Relaxed structures from a DFT study of these cases, among others:
- the reaction In* + 3 F* + 3 SiCl4(g) → In vacancy + InCl3(g) + 3 SiFCl3(g) at a top In atom (originally bonded to 3 O and 3 F) on fluorinated bixbyite In2O3(111), with 3.4 F per nm²
- a top In atom (originally bonded to 3 O and 3 F) carrying 3 Cl (the surface has 3 F fewer) on fluorinated bixbyite In2O3(111), with 3.4 F per nm²
- a top In atom (originally bonded to 3 O and 3 F) carrying 2 Cl (the surface has 2 F fewer) on fluorinated bixbyite In2O3(111), with 3.4 F per nm²
- the reaction InCl2* + F* + SiCl4(g) → InCl3* + SiFCl3(g) at a top In atom (originally bonded to 3 O and 3 F) on fluorinated bixbyite In2O3(111), with 3.4 F per nm²
- gaseous InCl3
- the reaction In* + 3 F* + 3 HCl(g) → In vacancy + InCl3(g) + 3 HF(g) at a top In atom (originally bonded to 3 O and 3 F) on fluorinated bixbyite In2O3(111), with 3.4 F per nm²
- the reaction In* + 3 F* → In vacancy + InF3(g) at a top In atom (originally bonded to 3 O and 3 F) on fluorinated bixbyite In2O3(111), with 3.4 F per nm²
- the reaction InCl3* → In vacancy + InCl3(g) at a top In atom (originally bonded to 3 O and 3 F) on fluorinated bixbyite In2O3(111), with 3.4 F per nm²

They can include metastable forms and reference structures, such as a clean host or a free molecule. Learned potentials proposed many of the starting structures, and made any amorphous part.

A slab (3 Cl, 9 F, 48 In and 66 O atoms), relaxed in r2SCAN+rVV10 with the first 43 atoms held:
126
Lattice="14.3236 0 0 -7.1618 12.4046 0 0 0 27.5" pbc="T T F"
F 4.151 0.143 6.001
F 12.12 3.526 6
F 5.206 8.733 6
F -0.077 6.39 6.285
F 1.662 9.144 6.285
F -1.592 9.274 6.285
O 3.451 6.006 6.653
O -3.689 6.41 6.653
O 0.23 12.391 6.653
O 8.844 3.03 6.839
O 5.36 3.228 6.839
O 7.274 6.145 6.839
O 10.521 0.148 6.889
O 2.026 3.216 6.889
O 8.93 9.039 6.889
In -1.907 5.341 7.19
In 3.485 8.084 7.189
In -1.586 11.382 7.19
In 3.672 1.929 7.34
In 7.034 1.99 7.258
In 10.812 2.217 7.339
In 9.079 5.097 7.258
In 5.366 5.315 7.258
In 6.993 8.256 7.339
In -0.003 8.269 7.433
In 1.715 5.209 7.535
In -3.512 8.311 7.535
In 1.789 11.287 7.535
In 0.351 2.24 7.654
In -5.401 10.977 7.653
In 5.042 11.591 7.654
O 1.878 0.639 7.798
O 12.827 1.309 7.797
O 6.772 10.455 7.797
O -0.246 4.362 8.107
O 3.502 10.012 8.106
O -3.265 10.432 8.107
O 5.278 0.785 8.201
O 11.001 4.179 8.202
O 5.2 7.438 8.201
O -1.668 7.31 8.318
O 1.661 7.307 8.317
O -0.001 10.191 8.318
O 7.31 2.246 9.324
O 5.448 4.948 9.324
O 8.719 5.209 9.324
O 10.559 1.839 9.54
O 3.472 2.337 9.54
O 7.447 8.226 9.539
O 1.936 4.873 9.703
O -3.913 8.288 9.703
O 1.969 11.646 9.703
O 0.289 2.014 9.842
O -5.565 11.144 9.842
O 5.269 11.649 9.842
In 2.051 0.87 10.175
In 5.415 1.289 10.206
In 12.539 1.343 10.176
In 10.495 4.045 10.206
In 5.568 7.068 10.206
In 6.887 10.189 10.175
In 0.003 4.134 10.315
In -3.587 10.332 10.315
In 3.576 10.341 10.315
In 7.159 4.134 10.357
In 8.753 1.203 10.455
In 3.824 4.219 10.455
In 1.782 6.922 10.468
In 8.9 6.98 10.455
In -2.062 7.397 10.468
In 0.272 10.489 10.468
O -0.298 6.243 10.777
O 1.9 9.027 10.777
O -1.61 9.538 10.777
O -1.931 3.382 10.942
O 5.194 9.043 10.941
O -3.271 12.382 10.942
O 6.866 0.045 11.119
O 10.847 5.924 11.119
O 3.765 6.433 11.119
O 5.598 3.048 11.37
O 8.881 3.325 11.37
O 6.999 6.03 11.37
O 12.661 0.947 12.351
O 1.648 0.963 12.35
O 7.169 10.493 12.351
O 9.103 0.84 12.453
O 0.26 3.923 12.507
O 3.335 4.098 12.453
O 9.039 7.464 12.454
O -3.898 10.214 12.506
O 3.63 10.67 12.506
O 1.486 6.976 12.803
O -1.867 7.626 12.804
O 0.373 10.205 12.804
In -0.346 6.033 12.961
In 2.106 9.09 12.961
In -1.768 9.685 12.961
In -1.744 3.085 13.107
In 5.357 9.353 13.106
In -3.621 12.37 13.106
In 14.321 -0.001 13.213
In 7.316 0.01 13.316
In 3.51 6.06 13.316
In 10.652 6.332 13.317
In 10.78 0.192 13.469
In 1.935 2.97 13.469
In 8.935 2.964 13.452
In 5.259 3.182 13.452
In 7.285 6.257 13.452
In 8.762 9.241 13.469
O -2.016 5.071 13.753
O 3.773 8.124 13.753
O -1.765 11.612 13.753
O 7.048 2.115 13.87
O 8.963 5.047 13.87
O 5.467 5.24 13.871
O 3.706 1.867 13.988
O 10.85 2.277 13.989
O 6.922 8.258 13.989
F 2.229 4.818 14.645
F -4.107 8.063 14.645
F 1.871 11.926 14.645
Cl 0.019 2.041 14.961
Cl -5.407 11.365 14.961
Cl 5.381 11.402 14.96

A molecule (6 Cl and 2 In atoms), relaxed in r2SCAN+rVV10:
8
pbc="F F F"
In 0.803 0.716 -1.438
Cl 1.182 0.762 1.04
Cl 2.43 -0.589 -2.402
Cl 0.126 2.8 -2.126
In -0.809 -0.711 1.436
Cl -2.446 0.522 2.475
Cl -1.226 -0.703 -1.035
Cl -0.061 -2.795 2.05
